Relaxed point defects in GeS (P21/m)

Each is one defect in a periodic cell, named by the atoms that it adds and removes. Nearby atoms may have rearranged, and its site needn't be the most stable one. Unless it was free, the lattice is the bulk crystal's, which may come from another functional.

One S vacancy (Ge48S47, charge +2), relaxed in r2SCAN+rVV10:
95
Lattice="-2.1238 0 11.0196 -1.0619 -10.8562 5.5098 15.6788 0 5.4903" pbc="T T T"
Ge 0.707 -0.884 2.064
S 2.2 -2.701 2.725
S 4.826 -4.501 4.398
S 4.856 -0.881 4.391
S 0.427 -8.143 5.233
Ge 2.052 -6.344 5.152
S 0.486 -4.522 5.249
Ge 2.121 -2.703 5.178
Ge 6.231 -2.705 5.168
S 0.495 -0.876 5.244
Ge 8.34 -4.498 5.85
Ge 12.548 -0.924 5.82
Ge 8.354 -0.823 5.777
S 9.69 -2.616 6.614
Ge 3.85 -8.141 6.794
S 5.446 -9.915 7.349
S 5.445 -6.368 7.344
Ge 3.832 -4.555 7.432
S 5.459 -2.717 7.4
Ge 3.804 -0.934 7.423
Ge -0.38 -8.137 7.57
Ge -0.349 -4.535 7.571
Ge -0.367 -0.918 7.554
S 1.145 -9.917 8.236
S 1.146 -6.356 8.24
S 1.14 -2.72 8.238
S 12.427 -4.511 8.273
S 12.44 -0.932 8.275
Ge 13.905 -6.334 8.943
Ge 13.944 -2.72 8.94
Ge 9.755 -9.946 9.097
Ge 9.764 -6.342 9.097
S 8.088 -4.536 9.111
Ge 9.721 -2.696 9.1
S 8.075 -0.902 9.132
S 8.124 -8.137 9.171
S 3.806 -4.57 9.914
S 3.788 -0.941 9.896
Ge 5.184 -10 10.715
Ge 0.997 -9.896 10.677
S -0.686 -8.139 10.744
Ge 0.997 -6.382 10.683
Ge 1.05 -2.72 10.695
Ge 5.175 -2.74 10.692
Ge 5.212 -6.271 10.766
S -0.573 -4.547 10.761
S -0.588 -0.905 10.76
S 13.093 -9.96 11.259
Ge 11.47 -8.145 11.327
S 13.093 -6.332 11.259
Ge 7.316 -4.6 11.3
Ge 11.484 -4.513 11.328
S 13.131 -2.709 11.259
Ge 11.476 -0.923 11.326
Ge 7.293 -0.933 11.365
Ge 7.387 -8.152 11.463
S 8.649 -2.817 12.144
S 8.81 -10.02 12.156
S 8.801 -6.289 12.162
S 4.352 -9.949 12.919
Ge 2.691 -8.144 12.919
S 4.353 -6.334 12.948
Ge 2.736 -4.493 12.943
S 4.395 -2.716 12.92
Ge 2.77 -0.874 12.932
Ge -1.472 -8.14 13.081
Ge -1.427 -4.513 13.07
S 0.057 -9.938 13.736
S 0.067 -6.346 13.738
S 11.361 -8.151 13.78
S 11.374 -4.517 13.781
S 11.358 -0.934 13.778
Ge 12.878 -2.723 14.446
Ge 12.855 -9.96 14.452
Ge 12.852 -6.336 14.454
Ge 8.676 -9.962 14.641
S 7.036 -8.144 14.643
Ge 8.663 -6.332 14.645
S 7.002 -4.519 14.64
Ge 8.642 -2.734 14.624
S 7.012 -0.881 14.606
S 2.74 -8.159 15.455
Ge 4.19 -10.028 16.168
Ge -0.075 -9.945 16.174
Ge 4.184 -6.266 16.155
S 12.012 -9.956 16.769
Ge 10.387 -8.142 16.834
S 12.01 -6.327 16.77
Ge 10.414 -4.505 16.839
S 12.077 -2.73 16.769
Ge 6.239 -8.142 16.889
S 7.655 -9.996 17.644
S 7.651 -6.282 17.647
S 10.283 -8.148 19.29
Ge 11.776 -9.965 19.957

One S vacancy (Ge48S47, charge -2), loosely relaxed in r2SCAN+rVV10:
95
Lattice="-2.1238 0 11.0196 -1.0619 -10.8562 5.5098 15.6788 0 5.4903" pbc="T T T"
Ge 0.693 -0.895 2.018
S 2.179 -2.705 2.696
S 4.862 -4.52 4.233
S 4.81 -0.89 4.334
Ge 6.267 -2.691 5.035
S 0.485 -8.136 5.246
Ge 2.156 -6.344 5.182
S 0.493 -4.527 5.232
Ge 2.133 -2.711 5.151
S 0.494 -0.885 5.247
Ge 8.432 -4.493 5.938
Ge 12.401 -0.934 5.893
Ge 8.302 -0.724 5.906
S 9.959 -2.807 6.668
S 5.528 -6.234 7.304
S 5.478 -2.675 7.307
S 5.415 -9.861 7.405
Ge 3.841 -4.457 7.377
Ge 3.868 -0.858 7.375
Ge -0.377 -8.139 7.539
Ge -0.393 -4.504 7.524
Ge -0.385 -0.887 7.557
Ge 3.942 -7.893 8.027
S 1.135 -9.93 8.221
S 1.087 -6.32 8.217
S 1.101 -2.695 8.202
S 12.476 -4.556 8.33
S 12.443 -0.941 8.339
Ge 13.958 -6.363 8.991
Ge 13.957 -2.739 8.99
Ge 9.681 -9.963 9.092
Ge 9.682 -6.36 9.11
S 8.095 -4.534 9.113
Ge 9.767 -2.763 9.086
S 8.134 -0.917 9.125
S 8.047 -8.161 9.156
S 3.69 -4.438 9.781
S 3.745 -0.869 9.848
Ge 5.087 -6.703 10.274
Ge 5.168 -2.708 10.538
Ge 5.206 -9.805 10.631
Ge 1.058 -9.932 10.677
Ge 1.029 -6.346 10.676
Ge 1.092 -2.723 10.657
S -0.578 -0.887 10.744
S -0.632 -8.149 10.754
S -0.58 -4.531 10.755
S 13.025 -9.976 11.293
S 13.096 -6.34 11.29
Ge 7.117 -4.679 11.298
S 13.09 -2.73 11.291
Ge 7.251 -8.201 11.412
Ge 11.423 -8.15 11.361
Ge 11.447 -4.532 11.356
Ge 7.284 -0.947 11.357
Ge 11.428 -0.921 11.362
S 8.659 -6.362 12.138
S 8.641 -2.765 12.145
S 8.943 -10.001 12.202
S 4.382 -6.441 12.632
Ge 2.834 -4.548 12.773
S 4.428 -2.718 12.804
S 4.427 -9.937 12.887
Ge 2.764 -8.173 12.894
Ge 2.777 -0.845 12.931
Ge -1.447 -8.127 13.074
Ge -1.436 -4.525 13.065
S 0.05 -9.941 13.738
S 0.077 -6.338 13.723
S 11.386 -8.147 13.825
S 11.364 -4.535 13.818
S 11.357 -0.922 13.819
Ge 12.865 -9.967 14.498
Ge 12.872 -6.335 14.508
Ge 12.847 -2.726 14.52
Ge 8.731 -9.998 14.609
S 7.056 -8.176 14.649
Ge 8.639 -6.333 14.593
Ge 8.598 -2.706 14.576
S 6.998 -4.542 14.669
S 6.979 -0.868 14.667
S 2.693 -8.097 15.362
Ge 4.16 -6.305 16.069
Ge 0.011 -9.942 16.208
Ge 4.107 -9.898 16.19
S 12.014 -9.966 16.803
S 12.044 -6.353 16.803
S 12.015 -2.734 16.814
Ge 6.242 -8.155 16.878
Ge 10.393 -8.143 16.87
Ge 10.357 -4.513 16.894
S 7.667 -9.965 17.663
S 7.69 -6.36 17.668
S 10.324 -8.152 19.326
Ge 11.784 -9.983 20.027

One S vacancy (Ge48S47, charge +1, atomic moments summing to 0.5 μB), relaxed in r2SCAN+rVV10:
95
Lattice="-2.1238 0 11.0196 -1.0619 -10.8562 5.5098 15.6788 0 5.4903" pbc="T T T"
Ge 0.709 -0.885 2.066
S 2.2 -2.702 2.724
S 4.825 -4.49 4.383
S 4.857 -0.831 4.385
S 0.439 -8.146 5.232
Ge 2.066 -6.343 5.15
Ge 2.132 -2.706 5.179
Ge 6.242 -2.675 5.153
S 0.497 -0.89 5.245
S 0.492 -4.523 5.251
Ge 12.528 -0.916 5.82
Ge 8.3 -0.8 5.814
Ge 8.356 -4.487 5.868
S 9.726 -2.654 6.628
Ge 3.884 -8.14 6.82
S 5.46 -9.928 7.346
S 5.466 -6.354 7.339
Ge 3.838 -4.554 7.442
S 5.465 -2.711 7.392
Ge 3.826 -0.919 7.422
Ge -0.367 -0.921 7.55
Ge -0.381 -8.137 7.567
Ge -0.351 -4.535 7.57
S 1.144 -9.915 8.234
S 1.139 -6.356 8.236
S 1.139 -2.721 8.239
S 12.431 -4.521 8.276
S 12.44 -0.925 8.278
Ge 13.914 -6.335 8.946
Ge 13.935 -2.721 8.946
Ge 9.735 -9.953 9.1
Ge 9.732 -6.332 9.102
S 8.066 -4.541 9.12
Ge 9.706 -2.721 9.09
S 8.083 -0.901 9.14
S 8.106 -8.142 9.18
S 3.804 -4.613 9.911
S 3.782 -0.949 9.888
Ge 1.025 -9.914 10.678
Ge 5.115 -9.784 10.656
S -0.655 -8.143 10.749
Ge 5.151 -6.46 10.711
Ge 1.013 -6.366 10.683
Ge 5.183 -2.759 10.677
Ge 1.052 -2.721 10.696
S -0.586 -4.536 10.759
S -0.585 -0.904 10.762
S 13.093 -9.962 11.258
Ge 11.467 -8.145 11.329
S 13.094 -6.331 11.259
Ge 7.261 -4.626 11.33
Ge 11.463 -4.522 11.327
S 13.101 -2.714 11.258
Ge 11.454 -0.917 11.325
Ge 7.307 -0.941 11.381
Ge 7.407 -8.168 11.473
S 8.68 -2.779 12.147
S 8.808 -9.998 12.171
S 8.793 -6.323 12.17
S 4.373 -9.925 12.908
Ge 2.739 -8.147 12.871
S 4.37 -6.361 12.94
Ge 2.748 -4.511 12.941
S 4.389 -2.724 12.908
Ge 2.765 -0.873 12.944
Ge -1.467 -8.144 13.07
Ge -1.432 -4.512 13.067
S 0.053 -9.946 13.731
S 0.058 -6.341 13.732
S 11.381 -8.151 13.787
S 11.371 -4.524 13.785
S 11.357 -0.924 13.779
Ge 12.866 -2.72 14.448
Ge 12.865 -9.962 14.46
Ge 12.863 -6.334 14.46
Ge 8.675 -9.961 14.648
S 7.043 -8.141 14.65
Ge 8.667 -6.325 14.645
S 7.016 -4.516 14.647
Ge 8.645 -2.711 14.61
S 7.011 -0.878 14.627
S 2.715 -8.157 15.472
Ge 4.185 -6.265 16.135
Ge -0.06 -9.951 16.172
Ge 4.189 -10.023 16.156
S 12.016 -9.958 16.771
Ge 10.392 -8.143 16.835
S 12.022 -6.33 16.772
Ge 10.398 -4.515 16.839
S 12.049 -2.725 16.767
Ge 6.231 -8.14 16.887
S 7.656 -9.965 17.653
S 7.652 -6.304 17.654
S 10.297 -8.147 19.292
Ge 11.783 -9.965 19.959

One S vacancy (Ge48S47, charge -1, atomic moments summing to 0.6 μB), loosely relaxed in r2SCAN+rVV10:
95
Lattice="-2.1238 0 11.0196 -1.0619 -10.8562 5.5098 15.6788 0 5.4903" pbc="T T T"
Ge 0.688 -0.9 2.04
S 2.178 -2.71 2.711
S 4.837 -4.547 4.295
S 4.83 -0.932 4.313
Ge 6.263 -2.745 5.067
S 0.477 -8.145 5.247
Ge 2.145 -6.348 5.18
S 0.498 -4.535 5.242
Ge 2.124 -2.715 5.17
S 0.481 -0.896 5.247
Ge 12.467 -0.913 5.835
Ge 8.269 -0.793 5.838
Ge 8.39 -4.501 5.907
S 9.827 -2.735 6.651
S 5.479 -2.705 7.314
S 5.479 -9.935 7.369
S 5.511 -6.328 7.374
Ge 3.871 -4.55 7.39
Ge 3.864 -0.887 7.351
Ge -0.37 -8.141 7.547
Ge -0.365 -4.526 7.547
Ge -0.379 -0.908 7.56
S 1.121 -9.943 8.228
S 1.118 -6.338 8.232
S 1.119 -2.713 8.225
Ge 4.051 -8.108 8.334
S 12.443 -4.538 8.297
S 12.422 -0.912 8.293
Ge 13.936 -6.342 8.962
Ge 13.92 -2.718 8.962
Ge 9.701 -9.944 9.097
S 8.066 -8.139 9.142
Ge 9.696 -6.333 9.104
S 8.081 -4.526 9.118
Ge 9.718 -2.727 9.085
S 8.089 -0.896 9.134
S 3.783 -4.501 9.824
S 3.785 -0.892 9.827
Ge 5.173 -9.889 10.479
Ge 5.167 -6.433 10.459
Ge 5.22 -2.688 10.582
Ge 1.031 -9.937 10.684
Ge 1.014 -6.351 10.69
Ge 1.05 -2.723 10.686
S -0.64 -8.146 10.758
S -0.605 -4.534 10.759
S -0.577 -0.9 10.752
S 13.068 -9.961 11.266
Ge 11.449 -8.14 11.329
S 13.089 -6.332 11.267
Ge 7.172 -4.649 11.322
Ge 11.435 -4.525 11.335
S 13.075 -2.718 11.267
Ge 11.422 -0.913 11.341
Ge 7.282 -8.149 11.403
Ge 7.315 -0.937 11.394
S 8.742 -9.948 12.157
S 8.702 -6.337 12.152
S 8.731 -2.706 12.155
S 4.403 -9.924 12.768
S 4.407 -6.38 12.756
Ge 2.814 -4.543 12.838
S 4.42 -2.722 12.829
Ge 2.772 -8.145 12.879
Ge 2.796 -0.873 12.894
Ge -1.456 -8.141 13.078
Ge -1.447 -4.519 13.078
S 0.05 -9.95 13.734
S 0.054 -6.331 13.73
S 11.376 -8.147 13.793
S 11.368 -4.535 13.798
S 11.37 -0.911 13.8
Ge 12.856 -9.957 14.473
Ge 12.865 -6.339 14.479
Ge 12.85 -2.723 14.48
Ge 8.654 -9.956 14.612
Ge 8.633 -6.319 14.615
Ge 8.651 -2.708 14.58
S 7.026 -0.888 14.64
S 7.017 -8.141 14.656
S 7.008 -4.524 14.656
S 2.692 -8.142 15.354
Ge 4.138 -9.923 16.15
Ge 4.136 -6.354 16.12
Ge 0.01 -9.946 16.204
S 12.013 -9.955 16.778
Ge 10.385 -8.141 16.844
S 12.022 -6.335 16.779
S 11.995 -2.715 16.783
Ge 6.241 -8.144 16.906
Ge 10.354 -4.519 16.857
S 7.681 -9.94 17.66
S 7.686 -6.341 17.663
S 10.319 -8.147 19.306
Ge 11.8 -9.962 19.986

One Ge vacancy (Ge47S48, charge -2), relaxed in r2SCAN+rVV10:
95
Lattice="-2.1238 0 11.0196 -1.0619 -10.8562 5.5098 15.6788 0 5.4903" pbc="T T T"
Ge 0.822 -0.788 2.072
S 2.201 -2.696 2.723
S 4.833 -4.525 4.325
S 4.833 -0.905 4.336
Ge 2.073 -6.357 5.114
Ge 6.257 -2.701 5.079
S 0.428 -8.126 5.194
S 0.457 -4.568 5.23
Ge 1.975 -2.612 5.185
S 0.31 -0.988 5.192
Ge 8.362 -4.517 5.91
Ge 8.347 -0.9 5.907
Ge 12.556 -0.896 5.904
S 9.799 -2.698 6.669
S 5.418 -9.956 7.315
S 5.458 -6.333 7.327
S 5.448 -2.71 7.323
Ge 3.788 -0.907 7.349
Ge 3.782 -8.145 7.377
Ge 3.82 -4.526 7.358
Ge -0.355 -4.568 7.539
Ge -0.391 -0.905 7.454
Ge -0.243 -8.248 7.585
S 1.296 -9.942 8.115
S 1.148 -6.349 8.234
S 1.113 -2.725 8.189
S 12.416 -4.523 8.311
S 12.553 -0.896 8.353
Ge 13.914 -6.327 8.96
Ge 9.73 -9.949 9.14
Ge 9.751 -6.333 9.134
Ge 9.745 -2.709 9.137
Ge 14.03 -2.699 9.069
S 8.095 -8.139 9.177
S 8.115 -4.516 9.173
S 8.09 -0.894 9.177
S 3.772 -8.151 9.845
S 3.772 -4.53 9.835
S 3.774 -0.913 9.823
Ge 5.201 -9.955 10.602
Ge 5.196 -6.352 10.591
Ge 1.018 -2.691 10.629
Ge 5.196 -2.722 10.594
S -0.768 -8.045 10.695
Ge 0.911 -6.436 10.694
S -0.599 -4.477 10.73
S -0.628 -0.918 10.712
S 13.118 -9.952 11.281
S 13.081 -6.333 11.286
S 13.052 -2.746 11.319
Ge 11.488 -8.152 11.411
Ge 7.29 -8.142 11.421
Ge 7.296 -4.523 11.417
Ge 11.424 -4.545 11.375
Ge 7.281 -0.902 11.419
Ge 11.467 -0.902 11.362
S 8.729 -9.949 12.181
S 8.739 -6.339 12.179
S 8.728 -2.702 12.172
S 4.394 -9.961 12.833
S 4.389 -6.351 12.835
S 4.392 -2.724 12.833
Ge 2.731 -8.151 12.853
Ge 2.756 -4.528 12.87
Ge 2.717 -0.904 12.887
Ge -1.459 -8.144 12.961
Ge -1.424 -4.479 13.037
S 0.033 -9.951 13.653
S 0.042 -6.315 13.693
S 11.345 -4.527 13.809
S 11.361 -0.902 13.811
S 11.478 -8.159 13.856
Ge 12.85 -2.733 14.464
Ge 8.668 -9.949 14.648
Ge 13.034 -9.949 14.562
Ge 12.95 -6.352 14.577
Ge 8.685 -6.328 14.641
Ge 8.681 -2.704 14.643
S 7.032 -8.14 14.689
S 7.05 -4.517 14.682
S 7.025 -0.892 14.684
S 2.71 -8.142 15.328
Ge 4.126 -9.953 16.1
Ge 4.134 -6.331 16.105
Ge -0.091 -9.947 16.17
S 12.047 -9.952 16.835
S 11.971 -6.302 16.826
S 12.023 -2.716 16.794
Ge 6.227 -8.139 16.935
Ge 10.395 -8.148 16.871
Ge 10.352 -4.494 16.896
S 7.663 -9.949 17.686
S 7.682 -6.334 17.682
S 10.295 -8.153 19.321
Ge 11.823 -9.954 19.971

One interstitial S atom (Ge48S49, charge -2), loosely relaxed in r2SCAN+rVV10:
97
Lattice="-2.1238 0 11.0196 -1.0619 -10.8562 5.5098 15.6788 0 5.4903" pbc="T T T"
Ge 0.589 -0.913 1.938
S 2.058 -2.763 2.615
S 4.429 -1.127 4.092
S 4.849 -4.551 4.33
Ge 6.169 -2.618 4.944
Ge 2.054 -6.313 5.112
Ge 2.07 -2.733 5.063
S 0.435 -8.136 5.156
S 0.373 -4.541 5.168
S 0.428 -0.928 5.17
Ge 8.55 -4.451 5.944
Ge 8.364 -0.857 5.909
Ge 12.512 -0.917 5.854
S 10.143 -2.841 6.708
Ge 3.744 -8.09 7.192
S 5.249 -9.958 7.261
S 5.458 -6.318 7.33
Ge 3.85 -4.467 7.346
S 5.501 -2.697 7.28
Ge -0.478 -8.116 7.438
Ge -0.459 -4.466 7.478
Ge -0.389 -0.896 7.5
Ge 4.009 -0.78 7.555
S 1.013 -9.936 8.099
S 0.999 -6.273 8.118
S 1.106 -2.699 8.16
S 12.533 -4.554 8.339
S 12.478 -0.909 8.306
Ge 13.989 -6.354 9.002
Ge 13.979 -2.715 9.014
Ge 9.811 -9.942 9.109
S 8.231 -8.077 9.146
Ge 9.843 -6.323 9.132
Ge 9.881 -2.754 9.114
S 8.205 -4.525 9.19
S 8.203 -0.953 9.177
S 3.391 -7.895 9.594
S 3.782 -4.488 9.818
S 3.804 -1.001 9.947
S 6.058 -9.995 10.199
Ge 0.95 -9.949 10.544
Ge 5.11 -6.409 10.463
Ge 1.018 -6.313 10.565
Ge 0.982 -2.74 10.622
S -0.634 -8.11 10.678
S -0.697 -4.51 10.67
Ge 5.281 -2.771 10.653
S -0.633 -0.911 10.67
Ge 3.874 -9.948 10.85
S 13.109 -9.952 11.268
S 13.08 -6.333 11.292
S 13.102 -2.684 11.282
Ge 11.479 -0.895 11.336
Ge 7.258 -8.247 11.382
Ge 11.437 -8.126 11.361
Ge 11.401 -4.533 11.414
Ge 7.379 -0.909 11.422
Ge 7.498 -4.591 11.488
S 8.841 -9.96 12.187
S 9.072 -6.235 12.21
S 8.861 -2.72 12.173
Ge 2.657 -0.942 12.71
S 4.432 -6.358 12.794
S 4.361 -2.735 12.84
Ge 2.763 -4.588 12.878
Ge -1.444 -8.14 13.01
Ge -1.52 -4.577 12.983
Ge 2.959 -8.297 13.055
S 4.64 -9.971 13.468
S 0.051 -9.955 13.683
S 0.056 -6.34 13.67
S 11.411 -8.158 13.817
S 11.394 -0.896 13.799
S 11.456 -4.509 13.859
Ge 12.901 -9.956 14.464
Ge 12.926 -6.344 14.508
Ge 12.917 -2.695 14.501
Ge 8.739 -9.959 14.62
Ge 8.837 -6.309 14.612
Ge 8.825 -2.737 14.644
S 7.153 -8.102 14.68
S 7.167 -4.52 14.683
S 7.212 -0.975 14.679
S 2.753 -8.059 15.444
Ge -0.062 -9.957 16.129
Ge 4.184 -9.955 16.07
Ge 4.234 -6.279 16.155
S 12.078 -9.953 16.774
Ge 10.446 -8.138 16.839
S 12.088 -6.364 16.792
S 12.042 -2.711 16.803
Ge 6.299 -8.137 16.908
Ge 10.376 -4.514 16.915
S 7.74 -9.936 17.665
S 7.758 -6.316 17.68
S 10.35 -8.147 19.301
Ge 11.817 -9.954 19.983

One interstitial S atom (Ge48S49, charge -1, atomic moments summing to 0.7 μB), relaxed in r2SCAN+rVV10:
97
Lattice="-2.1238 0 11.0196 -1.0619 -10.8562 5.5098 15.6788 0 5.4903" pbc="T T T"
Ge 0.635 -0.898 1.998
S 2.081 -2.75 2.654
S 4.475 -1.126 4.147
S 4.855 -4.53 4.333
Ge 6.214 -2.651 5.019
Ge 2.072 -6.316 5.142
Ge 2.067 -2.75 5.11
S 0.472 -8.148 5.2
S 0.389 -4.547 5.201
S 0.461 -0.917 5.211
Ge 8.52 -4.478 5.914
Ge 8.437 -0.889 5.922
Ge 12.524 -0.922 5.854
S 10.104 -2.871 6.695
Ge 3.821 -8.099 7.216
S 5.507 -6.331 7.325
S 5.452 -2.698 7.305
Ge 3.864 -4.526 7.364
Ge -0.43 -8.135 7.496
Ge -0.46 -4.5 7.501
Ge 3.732 -0.953 7.513
Ge -0.381 -0.903 7.529
S 1.074 -9.937 8.185
S 1.022 -6.287 8.164
S 1.09 -2.723 8.192
S 12.539 -4.553 8.335
S 12.479 -0.918 8.303
Ge 13.99 -6.358 9.003
Ge 13.984 -2.716 9.003
Ge 9.841 -9.946 9.093
Ge 9.843 -6.304 9.118
Ge 9.836 -2.734 9.103
S 8.163 -0.913 9.126
S 8.259 -8.069 9.157
S 8.178 -4.517 9.168
S 3.459 -7.895 9.668
S 3.808 -4.51 9.838
S 3.736 -1.009 9.904
S 6.139 -10.012 10.133
Ge 0.986 -9.948 10.623
Ge 5.17 -6.372 10.561
Ge 0.999 -6.296 10.615
Ge 5.278 -2.761 10.613
Ge 4.01 -9.951 10.728
S -0.608 -8.125 10.72
S -0.693 -4.501 10.706
Ge 0.99 -2.738 10.654
S -0.602 -0.898 10.716
S 13.098 -9.95 11.276
S 13.102 -6.334 11.294
S 13.126 -2.683 11.285
Ge 11.482 -0.896 11.335
Ge 7.313 -8.236 11.39
Ge 11.447 -8.128 11.359
Ge 11.45 -4.523 11.388
Ge 7.358 -0.891 11.374
Ge 7.456 -4.563 11.451
S 8.806 -2.684 12.141
S 8.895 -9.964 12.177
S 9.005 -6.214 12.185
Ge 2.741 -0.931 12.725
S 4.373 -6.344 12.83
S 4.426 -2.711 12.84
Ge 2.782 -4.511 12.878
Ge -1.435 -8.133 13.042
Ge 2.662 -8.104 13.022
Ge -1.523 -4.544 13.012
S 4.278 -9.957 13.128
S 0.08 -9.955 13.716
S 0.047 -6.316 13.698
S 11.405 -8.148 13.811
S 11.456 -4.515 13.846
S 11.388 -0.901 13.801
Ge 12.892 -9.956 14.465
Ge 12.925 -6.345 14.497
Ge 12.913 -2.699 14.498
Ge 8.742 -9.959 14.61
S 7.119 -8.135 14.638
Ge 8.795 -6.323 14.592
Ge 8.834 -2.755 14.619
S 7.143 -4.524 14.664
S 7.246 -0.989 14.689
S 2.663 -8.053 15.411
Ge 4.122 -9.952 15.965
Ge 4.211 -6.283 16.112
Ge -0.024 -9.958 16.165
S 12.071 -9.954 16.778
Ge 10.446 -8.138 16.84
S 12.108 -6.369 16.793
S 12.065 -2.714 16.806
Ge 6.288 -8.154 16.872
Ge 10.418 -4.527 16.904
S 7.743 -9.941 17.646
S 7.716 -6.348 17.655
S 3.262 -9.953 18.213
S 10.346 -8.145 19.304
Ge 11.809 -9.955 19.992

One interstitial Ge atom (Ge49S48, charge +4), loosely relaxed in r2SCAN+rVV10:
97
Lattice="-2.1238 0 11.0196 -1.0619 -10.8562 5.5098 15.6788 0 5.4903" pbc="T T T"
Ge 0.659 -0.917 2.023
S 2.241 -2.687 2.71
S 9.146 -0.83 3.704
S 4.691 -0.926 4.323
S 4.813 -4.532 4.362
Ge 2.072 -6.352 5.135
Ge 6.256 -2.753 5.101
S 0.4 -8.122 5.211
S 0.499 -4.53 5.222
Ge 2.089 -2.706 5.167
S 0.391 -0.941 5.207
Ge 8.438 -4.48 5.784
Ge 12.558 -0.888 5.914
Ge 8.374 -0.9 6.111
S 9.852 -2.646 6.604
Ge 3.639 -7.946 7.316
S 5.411 -6.329 7.353
Ge 3.799 -4.485 7.395
S 5.485 -2.733 7.358
Ge 3.809 -0.976 7.385
Ge -0.401 -8.115 7.533
Ge -0.3 -4.528 7.547
Ge -0.405 -0.916 7.538
S 1.048 -9.943 8.185
S 1.194 -6.352 8.217
S 1.164 -2.689 8.219
S 12.244 -4.59 8.291
S 12.469 -0.906 8.364
Ge 6.659 -9.954 8.977
Ge 13.872 -6.334 9.013
Ge 10.071 -6.049 8.961
Ge 13.861 -2.748 9.028
Ge 9.956 -9.957 9.111
S 8.248 -4.501 9.071
Ge 9.801 -2.627 9.104
S 8.092 -8.224 9.231
S 8.096 -0.885 9.161
S 3.639 -8.113 9.838
S 3.819 -0.876 9.836
S 3.76 -4.526 9.876
Ge 4.756 -9.952 10.564
Ge 0.92 -9.947 10.643
Ge 5.2 -6.298 10.628
Ge 1.016 -2.698 10.646
Ge 5.205 -2.729 10.619
S -0.666 -8.097 10.716
Ge 1.036 -6.34 10.678
S -0.558 -4.518 10.729
S -0.655 -0.925 10.719
S 13.161 -9.954 11.347
S 13.041 -6.309 11.327
Ge 7.382 -4.561 11.307
S 13.05 -2.749 11.324
Ge 11.488 -8.173 11.415
Ge 11.413 -4.514 11.352
Ge 7.336 -0.929 11.423
Ge 11.477 -0.885 11.395
Ge 7.316 -8.151 11.628
S 8.795 -6.401 12.119
S 8.805 -2.746 12.073
S 8.802 -9.959 12.237
S 4.434 -9.958 12.796
Ge 2.585 -1.084 12.827
Ge 2.738 -8.079 12.901
S 4.414 -6.314 12.876
Ge 2.731 -4.556 12.902
S 4.346 -2.714 12.863
Ge -1.469 -8.129 13.044
Ge -1.37 -4.518 13.05
S 0.01 -9.949 13.69
S 0.099 -6.352 13.732
S 11.186 -4.474 13.807
S 11.396 -8.163 13.865
S 11.406 -0.892 13.853
Ge 12.923 -9.959 14.548
Ge 12.793 -6.322 14.521
Ge 9.007 -3.008 14.474
Ge 12.827 -2.729 14.53
Ge 8.752 -6.426 14.62
S 7.188 -4.559 14.576
Ge 8.698 -9.959 14.713
S 7.047 -8.158 14.673
S 2.762 -8.175 15.349
Ge 4.267 -9.954 15.911
Ge -0.11 -9.949 16.135
Ge 4.142 -6.319 16.126
S 12.074 -9.955 16.842
S 11.997 -6.315 16.827
S 11.996 -2.75 16.839
Ge 10.418 -8.175 16.89
Ge 6.27 -8.109 16.925
Ge 10.365 -4.544 16.854
S 7.727 -6.282 17.581
S 7.708 -9.943 17.682
S 3.202 -9.949 18.179
S 10.328 -8.173 19.355
Ge 11.86 -9.954 20.056

One interstitial Ge atom (Ge49S48, charge +2), loosely relaxed in r2SCAN+rVV10:
97
Lattice="-2.1238 0 11.0196 -1.0619 -10.8562 5.5098 15.6788 0 5.4903" pbc="T T T"
Ge 0.669 -0.925 1.995
S 2.194 -2.712 2.7
S 4.818 -4.555 4.353
S 4.779 -0.955 4.351
Ge 2.022 -6.328 5.103
Ge 6.239 -2.753 5.145
Ge 2.047 -2.711 5.147
S 0.387 -8.138 5.176
S 0.413 -4.509 5.195
S 0.435 -0.905 5.202
Ge 8.358 -4.512 5.924
Ge 8.386 -0.875 5.864
Ge 12.593 -0.923 5.854
S 9.766 -2.68 6.644
S 5.216 -9.892 7.252
Ge 3.368 -8.121 7.298
S 5.196 -6.356 7.256
Ge 3.636 -4.375 7.421
S 5.39 -2.717 7.373
Ge 3.779 -0.873 7.402
Ge -0.441 -8.144 7.502
Ge -0.412 -4.49 7.51
Ge -0.401 -0.889 7.505
S 1.079 -9.952 8.176
S 1.068 -6.321 8.166
S 1.123 -2.693 8.184
S 12.453 -4.519 8.285
S 12.456 -0.915 8.294
Ge 6.159 -8.121 8.82
Ge 13.952 -6.331 8.967
Ge 13.95 -2.711 8.977
Ge 10.032 -10.154 9.091
Ge 9.983 -6.167 9.103
Ge 9.728 -2.683 9.125
S 8.142 -4.56 9.156
S 8.066 -0.906 9.172
S 8.573 -8.183 9.347
S 3.511 -8.127 9.82
S 3.66 -4.462 9.874
S 3.759 -0.884 9.875
Ge 1.02 -9.955 10.637
Ge 5.107 -10.023 10.601
Ge 1.04 -6.335 10.621
Ge 5.055 -6.271 10.569
Ge 1.03 -2.709 10.637
Ge 5.185 -2.686 10.637
S -0.59 -8.141 10.713
S -0.593 -4.507 10.708
S -0.619 -0.912 10.705
S 13.159 -9.972 11.291
S 13.137 -6.327 11.291
S 13.113 -2.706 11.281
Ge 11.522 -8.155 11.372
Ge 7.327 -4.562 11.399
Ge 11.502 -4.521 11.376
Ge 7.308 -0.925 11.434
Ge 11.468 -0.91 11.355
Ge 7.477 -8.153 11.605
S 8.82 -9.999 12.234
S 8.833 -6.308 12.233
S 8.724 -2.753 12.157
S 4.403 -9.946 12.838
Ge 2.751 -8.135 12.847
S 4.416 -6.345 12.834
Ge 2.756 -4.532 12.911
S 4.387 -2.714 12.89
Ge 2.646 -1.037 12.923
Ge -1.453 -8.126 13.01
Ge -1.434 -4.517 13.013
S 0.034 -9.94 13.694
S 0.053 -6.33 13.699
S 11.394 -8.155 13.811
S 11.4 -4.534 13.816
S 11.399 -0.931 13.813
Ge 12.884 -9.96 14.484
Ge 12.885 -6.348 14.481
Ge 12.911 -2.739 14.486
Ge 8.675 -2.77 14.643
Ge 8.666 -9.976 14.708
S 7.031 -8.143 14.734
Ge 8.671 -6.324 14.711
S 7.007 -4.534 14.686
S 7.107 -0.883 14.661
S 2.665 -8.143 15.305
Ge -0.093 -9.937 16.119
Ge 4.119 -9.919 16.071
Ge 4.111 -6.359 16.069
S 12.035 -9.959 16.792
S 12.045 -6.334 16.79
S 12.088 -2.736 16.792
Ge 10.411 -8.143 16.873
Ge 10.428 -4.519 16.852
Ge 6.301 -8.143 17.01
S 7.75 -9.987 17.661
S 7.741 -6.299 17.669
S 10.337 -8.154 19.329
Ge 11.841 -9.97 19.984
